Relaxed surfaces of Ti2Nb4N3F2Cl4 (C2/m)

Miller indices refer to the conventional cell with roughly a = 5.7 Å, b = 10.0 Å, c = 8.5 Å, beta = 89.8°. A slab's termination, or an adsorbate's site, needn't be the most stable one. Unless it was free, the lattice is the bulk crystal's, which may come from another functional.

A (001) slab (8 Cl, 4 F, 6 N, 8 Nb and 4 Ti atoms, net moment 1.4 μB), relaxed in r2SCAN+D4:
30
Lattice="5.5122 0 0 2.7561 5.0092 0 0 0 28.9291" pbc="T T F"
Cl 1.033 1.624 7.373
Cl 3.789 3.385 7.373
F 3.754 0 8.072
Ti 1.805 0 9.157
Nb 4.697 1.732 9.178
Nb 1.941 3.277 9.178
N 0.04 0 10.189
N 2.795 1.478 10.188
N 5.551 3.531 10.188
Ti 3.787 0 11.217
Nb 6.407 1.733 11.201
Nb 3.651 3.276 11.201
F 1.832 0 12.308
Cl 4.555 1.614 13
Cl 7.311 3.395 13
Cl 1.798 1.614 15.929
Cl 4.554 3.395 15.929
F 4.52 0 16.621
Ti 2.566 0 17.712
Nb 5.458 1.733 17.728
Nb 2.702 3.276 17.728
N 0.8 0 18.74
N 3.558 1.478 18.741
N 6.314 3.531 18.741
Ti 4.548 0 19.772
Nb 1.656 1.732 19.751
Nb 4.412 3.277 19.751
F 2.599 0 20.857
Cl 5.32 1.624 21.556
Cl 2.564 3.385 21.556
